Relaxed surfaces of Sn3GaSb (C2/m)

Miller indices refer to the conventional cell with roughly a = 23.4 Å, b = 4.5 Å, c = 6.4 Å, beta = 105.8°. A slab's termination, or an adsorbate's site, needn't be the most stable one. Unless it was free, the lattice is the bulk crystal's, which may come from another functional.

A (11-1) slab (6 Ga, 6 Sb and 18 Sn atoms), relaxed in r2SCAN+rVV10:
30
Lattice="7.7946 0 0 3.8847 11.2758 0 0 0 22.6428" pbc="T T F"
Sn 3.198 1.275 6.593
Sb 6.934 7.944 6.845
Sn 3.204 5.76 7.211
Sn 10.923 10.043 7.733
Ga 6.944 3.417 7.838
Sn 0.63 1.22 7.94
Sn 8.263 5.71 7.984
Sn 8.126 10.25 8.007
Ga 4.609 7.851 8.104
Sb 4.33 3.366 8.277
Sn 0.595 1.134 10.805
Sn 8.464 5.787 10.843
Sb 4.51 7.83 10.8
Sn 8.53 10.064 10.839
Ga 4.454 3.356 10.963
Ga 9.799 7.914 11.68
Sn 5.723 1.206 11.804
Sb 1.949 3.44 11.842
Sn 5.789 5.483 11.799
Sn 5.864 10.136 11.838
Sb 9.923 7.904 14.366
Ga 1.849 3.419 14.539
Sn 6.127 1.02 14.636
Sn 5.99 5.56 14.659
Sn 5.829 10.05 14.703
Ga 7.309 7.853 14.805
Sn 3.33 1.227 14.909
Sn 3.255 5.51 15.432
Sb 7.319 3.326 15.798
Sn 11.056 9.995 16.05

A (100) slab (2 Ga, 2 Sb and 6 Sn atoms), relaxed in r2SCAN+rVV10 with the first 2 atoms held:
10
Lattice="4.5106 0 0 0 6.3568 0 0 0 23.3953" pbc="T T F"
Ga 2.255 3.997 11.613
Sb 0 5.477 11.598
Sb 2.255 3.759 6.922
Ga 0 5.039 7.645
Sn 0 0.77 9.259
Sn 2.255 2.447 9.465
Sn 0 0.824 13.898
Sn 2.255 2.596 13.872
Sn 0 4.969 15.666
Sn 2.255 3.516 16.646

A (001) slab (12 Ga, 12 Sb and 36 Sn atoms), relaxed in r2SCAN+rVV10 with the first 28 atoms held:
60
Lattice="9.0213 0 0 2.2553 11.7194 0 0 0 31.7677" pbc="T T F"
Sb 4.511 11.266 12.085
Sb 9.021 11.266 12.085
Sn 4.511 4.475 12.395
Sn 9.021 4.475 12.395
Ga 4.511 6.965 13.256
Ga 9.021 6.965 13.256
Ga 2.255 11.684 13.506
Ga 6.766 11.684 13.506
Sn 4.511 2.454 14.366
Sn 9.021 2.454 14.366
Sb 2.255 7.383 14.676
Sb 6.766 7.383 14.676
Sn 2.255 10.078 15.603
Sn 6.766 10.078 15.603
Sn 2.255 3.005 15.943
Sn 6.766 3.005 15.943
Sn 2.255 5.657 16.935
Sn 6.766 5.657 16.935
Sn 4.511 10.304 17.275
Sn 9.021 10.304 17.275
Sb 2.255 1.279 18.202
Sb 6.766 1.279 18.202
Sn 4.511 6.208 18.512
Sn 9.021 6.208 18.512
Ga 4.511 8.697 19.372
Ga 9.021 8.697 19.372
Ga 4.511 1.697 19.622
Ga 9.021 1.697 19.622
Sn 4.511 1.131 7.813
Sn 9.02 1.131 7.81
Ga 4.508 3.858 8.097
Ga 9.018 3.856 8.097
Sb 2.253 5.365 8.376
Sb 6.764 5.364 8.379
Sn 2.257 8.313 9.235
Sn 6.766 8.313 9.232
Sn 2.254 1.354 9.74
Sn 6.766 1.353 9.741
Ga 2.254 10.932 9.929
Ga 6.766 10.932 9.929
Sn 2.255 3.956 10.85
Sn 6.766 3.953 10.851
Sn 4.512 8.476 11.077
Sn 9.021 8.475 11.076
Sn 4.51 4.227 20.509
Sn 9.026 4.195 20.633
Sb 6.76 8.917 20.752
Sb 2.265 9.1 20.794
Sn 6.855 11.617 21.515
Sn 8.899 0.098 21.716
Sn 2.34 4.619 22.278
Sn 6.685 4.56 22.277
Sn 2.333 0.143 23.122
Sn 6.955 7.404 23.223
Sn 2.063 7.487 23.205
Sn 8.897 11.65 23.426
Sn 4.533 8.89 23.695
Sb 3.066 2.68 24.417
Sb 5.965 2.65 24.41
Sn 8.99 8.865 24.784

A (401) slab (6 Ga, 6 Sb and 18 Sn atoms), relaxed in r2SCAN+rVV10 with the first 10 atoms held:
30
Lattice="4.5106 0 0 2.2553 19.4985 0 0 0 22.7923" pbc="T T F"
Sn 4.511 2.604 10.816
Ga 4.511 18.206 10.942
Sb 2.255 6.508 11.007
Sn 4.511 10.204 10.96
Sn 2.255 14.309 10.95
Sn 2.255 11.622 11.842
Sn 4.511 15.727 11.833
Sb 2.255 19.422 11.785
Ga 4.511 7.725 11.851
Sn 2.255 3.828 11.976
Sn 2.256 8.992 6.743
Sn 2.258 16.918 6.904
Sb 2.257 1.115 7.044
Sn 4.511 4.736 7.888
Ga 4.512 12.751 7.913
Ga 4.512 2.097 8.119
Sn 2.255 6.452 8.132
Sn 4.511 10.12 8.112
Sb 2.256 14.256 8.092
Sn 4.513 18.07 8.276
Sn 4.508 7.861 14.517
Ga 2.254 4.335 14.673
Sb 2.255 11.674 14.7
Sn 4.51 15.811 14.681
Sn 2.256 19.478 14.66
Sn 2.255 1.696 14.905
Ga 4.509 13.179 14.879
Sb 4.509 5.316 15.748
Sn 2.253 9.013 15.889
Sn 2.254 16.939 16.05

A (31-1) slab (12 Ga, 12 Sb and 36 Sn atoms), relaxed in r2SCAN+rVV10:
60
Lattice="11.9263 0 0 -1.6658 15.4999 0 0 0 24.8016" pbc="T T F"
Sn -0.595 14.227 7.092
Sb 7.986 4.217 7.538
Sb 7.042 12.043 7.551
Sn 10.681 0.211 7.818
Sn 4.504 15.414 7.896
Sn 5.425 7.652 8.028
Sn 9.691 12.138 8.334
Sn 10.306 2.927 8.447
Ga 6.854 14.449 8.774
Ga 7.549 6.373 9.065
Sn 6.407 2.474 9.226
Sn 1.159 7.101 9.269
Sn 5.576 10.288 9.26
Ga 4.162 3.825 9.71
Ga 3.225 11.436 9.687
Sn 0.305 14.973 9.768
Sb 3.042 14.081 10.014
Sb 3.865 6.418 10.156
Sn 2.155 2.235 10.406
Sn 1.318 9.776 10.425
Sn 10.613 10.854 10.677
Sn 11.493 3.29 10.947
Sb 8.996 6.911 11.248
Sb 8.038 14.657 11.26
Sn -0.217 6.046 11.592
Sn -1.278 13.55 11.674
Sn 7.406 2.749 11.893
Sn 6.476 10.493 11.949
Ga 8.891 9.44 12.11
Ga 9.811 1.648 12.227
Ga 3.841 14.252 12.575
Ga 4.761 6.46 12.691
Sn 7.177 5.407 12.853
Sn 6.247 13.152 12.909
Sn 3.004 2.351 13.127
Sn 1.943 9.855 13.209
Sb 5.614 1.244 13.541
Sb 4.656 8.99 13.554
Sn 2.159 12.611 13.855
Sn 3.04 5.047 14.125
Sn 0.408 6.125 14.377
Sn -0.429 13.666 14.396
Sb 9.787 9.483 14.645
Sb 10.61 1.82 14.788
Sn 1.421 0.928 15.033
Ga 10.427 4.464 15.115
Ga 9.491 12.076 15.092
Sn 8.077 5.613 15.542
Sn 0.567 8.8 15.533
Sn 7.245 13.427 15.576
Ga 6.103 9.527 15.737
Ga 6.798 1.452 16.028
Sn 3.346 12.974 16.354
Sn 3.962 3.762 16.467
Sn 8.227 8.249 16.773
Sn 9.149 0.487 16.906
Sn 4.637 0.19 16.983
Sb 6.61 3.858 17.251
Sb 5.667 11.684 17.263
Sn 2.322 1.674 17.709

A (201) slab (6 Ga, 6 Sb and 18 Sn atoms), relaxed in r2SCAN+rVV10:
30
Lattice="4.5106 0 0 2.2553 14.777 0 0 0 28.6367" pbc="T T F"
Sn 2.256 6.209 7.352
Sn 4.511 7.987 8.145
Sn 4.511 0.297 8.341
Ga 4.512 10.608 8.552
Sb 2.256 12.116 9.016
Sb 2.256 4.242 9.74
Sn 2.256 1.296 9.903
Ga 4.511 4.975 11.038
Sn 4.511 7.638 10.955
Sn 2.256 11.635 11.832
Sn 2.256 8.825 12.133
Ga 2.256 0.732 12.539
Sn 4.512 12.865 12.991
Sn 4.511 4.483 13.601
Sb 4.511 1.643 13.733
Sb 2.255 8.231 14.904
Sn 2.255 5.391 15.036
Sn 4.51 11.786 15.646
Ga 4.51 9.142 16.098
Sn 4.51 1.049 16.503
Sn 2.255 13.016 16.805
Ga 2.255 4.9 17.599
Sn 2.255 2.236 17.682
Sn 4.51 8.578 18.733
Sb 4.51 5.633 18.896
Sb 2.254 12.535 19.621
Ga 4.51 14.044 20.084
Sn 2.255 9.577 20.295
Sn 2.254 1.887 20.492
Sn 4.51 3.665 21.285

A (310) slab (12 Ga, 12 Sb and 36 Sn atoms), relaxed in r2SCAN+rVV10 with the first 24 atoms held:
60
Lattice="12.7137 0 0 3.163 13.15 0 0 0 26.251" pbc="T T F"
Ga 5.523 0.596 11.008
Ga 11.88 0.596 11.008
Ga 3.997 5.592 11.375
Ga 10.354 5.592 11.375
Sn 5.503 10.647 11.779
Sn 11.86 10.647 11.779
Sn 0.747 2.411 12.097
Sn 7.103 2.411 12.097
Sn 2.49 7.444 12.487
Sn 8.847 7.444 12.487
Sb 7.206 12.599 12.95
Sb 13.562 12.599 12.95
Sb 5.477 4.418 13.301
Sb 11.834 4.418 13.301
Sn 3.836 9.572 13.764
Sn 10.193 9.572 13.764
Sn 2.416 1.455 14.154
Sn 8.773 1.455 14.154
Sn 7.18 6.37 14.472
Sn 13.537 6.37 14.472
Ga 8.686 11.425 14.876
Ga 15.043 11.425 14.876
Ga 3.997 3.271 15.243
Ga 10.354 3.271 15.243
Sn 2.14 0.598 7.665
Sn 6.362 4.151 8.114
Sn 13.599 5.352 8.086
Ga 13.038 2.568 8.327
Ga 2.847 7.423 8.425
Sn 9.417 9.08 8.429
Sn 14.963 10.21 8.472
Sn 12.687 12.24 8.686
Sb 10.423 1.826 9.069
Sb 4.229 2.088 9.166
Sb 5.382 6.669 9.417
Sb 11.617 7.023 9.498
Sn 10.061 11.656 9.787
Sn 4.057 12.107 9.787
Sn 8.573 3.891 10.151
Sn 2.32 3.899 10.303
Sn 7.291 8.73 10.468
Sn 13.587 8.753 10.613
Sn 11.81 8.263 15.638
Sn 5.392 8.287 15.783
Sn 10.362 13.118 15.948
Sn 4.11 13.126 16.1
Sn 8.626 4.91 16.464
Sn 2.622 5.36 16.463
Sb 13.779 9.994 16.753
Sb 7.301 10.348 16.834
Sb 5.29 1.779 17.085
Sb 11.81 2.041 17.182
Sn 12.709 4.776 17.565
Sn 10.433 6.806 17.779
Sn 3.266 7.937 17.822
Ga 9.836 9.594 17.826
Ga 9.196 1.299 17.924
Sn 6.32 12.866 18.137
Sn 11.797 11.665 18.165
Sn 7.38 3.269 18.586
